Relaxed surfaces of CsRbAgNbS4 (C2/c)

Miller indices refer to the conventional cell with roughly a = 5.9 Å, b = 23.8 Å, c = 7.5 Å, beta = 113.3°. A slab's termination, or an adsorbate's site, needn't be the most stable one. Unless it was free, the lattice is the bulk crystal's, which may come from another functional.

A (010) slab (2 Ag, 2 Cs, 2 Nb, 2 Rb and 8 S atoms), relaxed in r2SCAN+rVV10:
16
Lattice="5.9294 0 0 2.8019 6.8606 0 0 0 25.6934" pbc="T T F"
Cs 5.148 1.715 8.262
S 2.271 3.789 8.636
S 4.897 6.502 8.636
Nb 3.584 5.145 9.938
Ag 6.548 5.145 10.023
S 4.846 3.771 11.282
S 8.251 6.52 11.282
Rb 2.183 1.715 11.552
Rb 3.584 5.145 14.141
S 3.445 0.34 14.412
S 6.851 3.09 14.412
Ag 5.148 1.715 15.67
Nb 2.183 1.715 15.756
S 0.87 0.358 17.057
S 3.496 3.072 17.057
Cs 6.548 5.145 17.432

A (010) slab (2 Ag, 2 Cs, 2 Nb, 2 Rb and 8 S atoms), relaxed in r2SCAN+rVV10:
16
Lattice="5.9294 0 0 2.8019 6.8606 0 0 0 25.6511" pbc="T T F"
Rb 3.584 5.145 8.255
S 3.478 0.34 8.404
S 6.817 3.09 8.404
Nb 2.183 1.715 9.702
Ag 5.148 1.715 9.737
S 0.902 0.36 11.052
S 3.464 3.071 11.052
Cs 6.548 5.145 11.544
Cs 2.183 1.715 14.107
S 5.268 3.79 14.599
S 7.829 6.501 14.599
Ag 3.584 5.145 15.914
Nb 6.548 5.145 15.949
S 1.914 3.771 17.247
S 5.253 6.52 17.247
Rb 5.148 1.715 17.396

A (021) slab (4 Ag, 4 Cs, 4 Nb, 4 Rb and 16 S atoms), relaxed in r2SCAN+rVV10 with the first 10 atoms held:
32
Lattice="5.9294 0 0 -0.1628 13.75 0 0 0 26.6182" pbc="T T F"
S 2.079 8.625 10.891
S 0.515 13.373 12.116
S 5.438 6.328 12.237
Rb 0.782 3.161 12.483
Cs 5.148 10.055 12.472
Cs 3.747 0.272 14.146
Rb 2.183 7.165 14.136
S 3.456 3.999 14.381
S 2.287 10.704 14.502
S 0.886 1.702 15.727
Rb 4.962 3.837 8.449
Cs 0.956 10.676 8.351
S 0.641 0.728 8.472
S 5.386 7.355 8.565
S 2.002 4.955 9.845
S 3.892 12.039 9.763
Ag 2.344 0.129 10.262
Nb 5.31 0.141 10.287
Nb 0.761 6.816 10.364
Ag 3.725 6.76 10.412
S 4.001 1.923 10.916
S 4.893 8.404 15.702
Ag 5.169 3.567 16.206
Nb 2.203 3.511 16.254
Nb 3.584 10.186 16.331
Ag 0.621 10.198 16.356
S 0.963 5.372 16.773
S 4.839 12.037 16.856
S 3.508 2.972 18.053
S 2.323 9.599 18.146
Rb 3.932 6.49 18.17
Cs 1.846 13.401 18.267

A (041) slab (6 Ag, 6 Cs, 6 Nb, 6 Rb and 24 S atoms), relaxed in r2SCAN+rVV10 with the first 20 atoms held:
48
Lattice="5.9294 0 0 2.639 18.1733 0 0 0 31.2453" pbc="T T F"
S 5.252 17.346 12.688
Rb 3.747 9.558 13.247
Rb 5.148 13.882 13.499
S 3.643 6.094 14.058
S 5.206 1.206 14.455
Ag 3.584 17.468 14.602
Nb 6.548 17.489 14.577
S 7.822 15.585 14.685
S 6.421 10.97 14.768
Cs 2.346 3.075 15.481
Cs 6.711 7.372 15.765
S 5.275 17.65 16.478
Ag 2.183 11.152 16.643
S 3.874 13.035 16.561
Nb 5.148 11.13 16.668
S 3.851 9.24 16.791
S 5.414 4.353 17.187
Rb 6.548 14.738 17.746
Rb 5.31 0.889 17.998
S 6.444 11.274 18.557
S 2.425 12.143 8.269
Rb 1.999 8.864 9.15
Nb 3.747 12.259 10.1
S 5.068 14.149 10.055
S 4.973 10.316 10.22
Ag 6.696 12.196 10.181
S 3.585 5.915 10.261
Cs 8.069 15.789 11.011
Cs 4.042 2.407 11.399
S 2.49 12.418 12.04
Ag 5.298 5.992 12.125
Nb 2.333 5.983 12.169
S 6.97 7.876 12.167
S 1.064 4.066 12.297
S 2.063 6.381 18.949
S 2.087 2.571 19.078
Nb 0.795 4.464 19.076
Ag 3.759 4.455 19.121
S 3.276 16.202 19.205
Cs 5.016 8.04 19.846
Cs 3.627 12.831 20.235
S 4.084 0.13 21.025
S 5.472 4.531 20.985
Ag 5 16.424 21.064
Nb 7.949 16.361 21.146
S 6.628 14.471 21.191
Rb 1.129 1.582 22.095
S 3.342 16.477 22.976

A (061) slab (6 Ag, 6 Cs, 6 Nb, 6 Rb and 24 S atoms), relaxed in r2SCAN+rVV10 with the first 28 atoms held:
48
Lattice="5.9294 0 0 -0.4885 23.7826 0 0 0 30.1659" pbc="T T F"
S 1.072 4.912 12.808
S 1.916 16.682 12.977
Rb 5.148 11.103 13.079
Cs 3.421 22.983 13.097
Ag 5.31 3.079 13.245
Nb 2.346 3.063 13.273
Nb 0.619 14.849 13.455
Ag 3.584 14.832 13.484
Rb 3.747 6.809 13.649
Cs 4.985 18.711 13.631
S 1.049 1.23 13.751
S 1.893 12.999 13.921
S 0.492 8.483 14.875
S 3.643 3.561 15.101
S 2.124 20.288 15.065
S 5.275 15.366 15.291
S 3.874 10.849 16.245
S 4.718 22.619 16.415
Cs 0.782 5.138 16.535
Rb 2.02 17.04 16.517
Ag 2.183 9.017 16.682
Nb 5.148 9 16.711
Ag 0.456 20.77 16.921
Nb 3.421 20.786 16.893
Cs 2.346 0.865 17.069
Rb 0.619 12.746 17.087
S 3.851 7.167 17.189
S 4.694 18.937 17.358
S 2.427 8.414 8.25
S 5.06 10.71 9.639
Rb 2.021 5.409 9.685
Nb 3.743 8.869 10.038
Ag 0.763 8.831 10.113
Cs 2.146 12.612 10.237
S 4.971 6.972 10.522
S 3.608 2.565 11.445
S 5.249 14.338 11.638
S 2.483 9.381 11.908
S 3.284 14.468 18.258
S 0.518 9.511 18.528
S 2.158 21.284 18.721
S 0.796 16.876 19.644
Cs 3.62 11.237 19.929
Nb 2.024 14.98 20.128
Ag 5.004 15.018 20.053
S 0.706 13.139 20.526
Rb 3.745 18.44 20.481
S 3.34 15.435 21.916

A (061) slab (6 Ag, 6 Cs, 6 Nb, 6 Rb and 24 S atoms), relaxed in r2SCAN+rVV10 with the first 20 atoms held:
48
Lattice="5.9294 0 0 -0.4885 23.7826 0 0 0 27.1081" pbc="T T F"
S 3.456 2.512 11.627
S 5.089 14.317 11.817
S 0.189 21.373 11.853
S 2.31 9.395 12.043
S 0.909 4.879 12.998
S 1.753 16.649 13.167
Rb 4.985 11.07 13.269
Cs 3.258 22.95 13.287
Ag 5.148 3.046 13.435
Nb 2.183 3.03 13.463
Nb 0.456 14.816 13.645
Ag 3.421 14.799 13.674
Rb 3.584 6.776 13.839
Cs 4.822 18.678 13.821
S 0.886 1.197 13.941
S 1.73 12.966 14.111
S 0.329 8.45 15.065
S 3.48 3.528 15.291
S 1.961 20.255 15.255
S 5.112 15.333 15.481
S 0.171 20.363 8.219
S 2.279 8.417 8.399
S 3.519 22.729 9.613
S 4.904 10.723 9.791
Rb 1.886 5.431 9.901
Cs 0.617 17.238 9.872
Ag 1.871 20.837 10.018
Nb 4.816 20.868 10.011
Nb 3.587 8.875 10.188
Ag 0.603 8.831 10.251
Rb 0.969 0.554 10.396
Cs 1.979 12.512 10.428
S 3.567 19.004 10.545
S 4.818 6.986 10.681
S 3.75 10.859 16.427
S 4.513 22.624 16.564
Cs 0.66 5.333 16.68
Rb 1.67 17.291 16.713
Ag 2.036 9.015 16.857
Nb 4.981 8.971 16.92
Ag 0.279 20.79 17.09
Nb 3.264 20.76 17.097
Cs 2.022 0.607 17.236
Rb 0.753 12.414 17.207
S 3.664 7.122 17.317
S 4.561 18.899 17.495
S 0.36 9.428 18.709
S 1.979 21.265 18.889

A (010) slab (4 Ag, 4 Cs, 4 Nb, 4 Rb and 16 S atoms), relaxed in r2SCAN+rVV10 with the first 16 atoms held:
32
Lattice="5.9294 0 0 2.8019 6.8606 0 0 0 37.6095" pbc="T T F"
Rb 3.584 5.145 14.169
S 3.456 0.348 14.391
S 6.839 3.082 14.391
Nb 2.183 1.715 15.721
Ag 5.148 1.715 15.688
S 0.886 0.368 17.053
S 3.48 3.062 17.053
Cs 6.548 5.145 17.503
Cs 2.183 1.715 20.106
S 5.252 3.799 20.557
S 7.845 6.492 20.557
Ag 3.584 5.145 21.922
Nb 6.548 5.145 21.889
S 1.893 3.778 23.218
S 5.275 6.513 23.218
Rb 5.148 1.715 23.44
Cs 5.148 1.715 8.267
S 2.27 3.79 8.648
S 4.897 6.501 8.648
Nb 3.584 5.145 9.951
Ag 6.548 5.145 10.036
S 4.844 3.772 11.296
S 8.253 6.519 11.296
Rb 2.183 1.715 11.539
Rb 6.548 5.145 26.071
S 0.479 0.341 26.314
S 3.887 3.089 26.314
Ag 2.183 1.715 27.573
Nb 5.148 1.715 27.659
S 3.834 0.359 28.962
S 6.461 3.071 28.962
Cs 3.584 5.145 29.343
